Relaxed structures: Pnma PtSi(101) on P-3m1 Ge2Sb2Te5(0001)

2 cells of PtSi(101) on 4 of Ge2Sb2Te5(0001), with [010] along [1-100]; the film is strained by +3.9% and +1.9% in the plane and −2.2% along its normal. The learned potential PET-MAD placed the film on the substrate, for up to three pairs of terminations. DFT then relaxed up to 6 Å on each side of the interface, with the rest of the substrate held and the rest of the film rigid, and the same atoms of each slab alone.

The interface (16 Ge, 24 Pt, 16 Sb, 24 Si and 40 Te atoms), relaxed in r2SCAN+rVV10:
120
Lattice="0 7.3495 0 -8.4865 0 0 0 0 57.6" pbc="T T F"
Te -6.362 1.227 6.719
Te -2.118 1.227 6.719
Te -8.483 4.902 6.719
Te -4.24 4.902 6.719
Sb -8.481 0.004 8.425
Sb -4.238 0.004 8.425
Sb -6.359 3.679 8.425
Sb -2.116 3.679 8.425
Te -8.485 2.452 10.441
Te -4.241 2.452 10.441
Te -6.363 6.127 10.441
Te -2.12 6.127 10.441
Ge -6.365 1.225 12.101
Ge -2.122 1.225 12.101
Ge -4.243 4.9 12.101
Ge 0 4.9 12.101
Te -4.243 0 13.82
Te 0 0 13.82
Te -6.365 3.675 13.82
Te -2.122 3.675 13.82
Ge -4.243 2.45 15.538
Ge 0 2.45 15.538
Ge -6.365 6.125 15.538
Ge -2.122 6.125 15.538
Te -6.365 1.225 17.198
Te -2.122 1.225 17.198
Te -4.243 4.9 17.198
Te 0 4.9 17.198
Sb -4.243 0 19.227
Sb 0 0 19.227
Sb -6.365 3.675 19.227
Sb -2.122 3.675 19.227
Te -4.243 2.45 20.93
Te 0 2.45 20.93
Te -6.365 6.125 20.93
Te -2.122 6.125 20.93
Te -6.365 1.225 24.04
Te -2.122 1.225 24.04
Te -4.243 4.9 24.04
Te 0 4.9 24.04
Sb -4.243 0 25.742
Sb 0 0 25.742
Sb -6.365 3.675 25.742
Sb -2.122 3.675 25.742
Te -4.243 2.45 27.772
Te 0 2.45 27.772
Te -6.365 6.125 27.772
Te -2.122 6.125 27.772
Ge -6.365 1.225 29.431
Ge -2.122 1.225 29.431
Ge -4.243 4.9 29.431
Ge 0 4.9 29.431
Te -4.243 0 31.15
Te 0 0 31.15
Te -6.365 3.675 31.15
Te -2.122 3.675 31.15
Ge -4.243 2.45 32.869
Ge 0 2.45 32.869
Ge -6.365 6.125 32.869
Ge -2.122 6.125 32.869
Te -6.429 1.199 34.517
Te -8.416 4.899 34.499
Te -2.166 1.208 34.567
Te -4.221 4.865 34.567
Sb -2.067 3.676 36.512
Sb -4.254 7.278 36.519
Sb -8.41 0.079 36.594
Sb -6.503 3.733 36.593
Te -4.119 2.453 38.119
Te -2.223 6.132 38.252
Te -6.619 6.098 38.514
Te -8.293 2.441 38.612
Pt -7.576 0.728 40.713
Pt -3.472 2.476 40.717
Pt -7.62 4.37 40.7
Pt -3.47 6.138 40.702
Si -5.076 0.622 40.804
Si -5.077 4.34 40.819
Si -1.582 0.718 41.297
Si -1.591 4.358 41.286
Si -8.013 6.22 42.124
Si -7.984 2.548 42.16
Si -4.434 2.508 42.897
Si -4.411 6.185 42.891
Pt -1.908 2.563 43.03
Pt -1.897 6.235 43.027
Pt -6.087 0.645 43.095
Pt -6.093 4.34 43.092
Pt -7.937 2.495 44.545
Pt -7.936 6.17 44.536
Pt -3.619 0.723 44.605
Pt -3.616 4.398 44.602
Si -1.138 0.676 44.71
Si -1.137 4.357 44.71
Si -6.119 0.691 45.428
Si -6.119 4.365 45.428
Si -3.986 2.548 46.156
Si -3.986 6.223 46.156
Si -0.444 2.534 46.886
Si -0.444 6.209 46.886
Pt -2.129 0.697 47.036
Pt -6.45 2.534 46.981
Pt -2.129 4.372 47.036
Pt -6.45 6.209 46.981
Pt -8.157 0.702 48.541
Pt -4.022 2.532 48.489
Pt -8.157 4.377 48.541
Pt -4.022 6.207 48.489
Si -5.623 0.696 48.705
Si -5.623 4.371 48.705
Si -2.011 0.696 49.446
Si -2.011 4.371 49.446
Si -8.403 2.534 50.327
Si -8.403 6.209 50.327
Pt -6.486 0.691 50.842
Pt -2.372 2.533 50.794
Pt -6.486 4.366 50.842
Pt -2.372 6.207 50.794
Si -4.894 2.531 50.918
Si -4.894 6.205 50.918

The strained slab of Pnma PtSi(101) alone (24 Pt and 24 Si atoms), relaxed in r2SCAN+rVV10:
48
Lattice="0 7.3495 0 -8.4865 0 0 0 0 24" pbc="T T F"
Si -5.144 0.408 6.853
Pt -3.598 2.192 6.936
Si -5.144 4.083 6.853
Pt -3.598 5.866 6.936
Pt -7.629 0.593 7.049
Pt -7.629 4.268 7.049
Si -1.586 0.695 7.533
Si -1.586 4.37 7.533
Si -8.03 2.436 8.365
Si -8.03 6.111 8.365
Si -4.399 2.461 9.093
Si -4.399 6.136 9.093
Pt -5.988 0.616 9.323
Pt -1.921 2.567 9.259
Pt -5.988 4.291 9.323
Pt -1.921 6.242 9.259
Pt -7.889 2.431 10.767
Pt -7.889 6.106 10.767
Si -1.094 0.626 10.916
Pt -3.575 0.683 10.856
Si -1.094 4.301 10.916
Pt -3.575 4.358 10.856
Si -6.086 0.643 11.638
Si -6.086 4.318 11.638
Si -3.953 2.501 12.365
Si -3.953 6.175 12.365
Si -0.41 2.486 13.095
Si -0.41 6.161 13.095
Pt -2.096 0.649 13.245
Pt -6.417 2.487 13.191
Pt -2.096 4.324 13.245
Pt -6.417 6.161 13.191
Pt -3.989 2.485 14.698
Pt -3.989 6.16 14.698
Pt -8.124 0.654 14.75
Pt -8.124 4.329 14.75
Si -5.59 0.649 14.914
Si -5.59 4.324 14.914
Si -1.978 0.649 15.655
Si -1.978 4.324 15.655
Si -8.37 2.487 16.537
Si -8.37 6.162 16.537
Pt -2.339 2.485 17.004
Pt -2.339 6.16 17.004
Pt -6.453 0.644 17.052
Si -4.861 2.483 17.127
Pt -6.453 4.319 17.052
Si -4.861 6.158 17.127
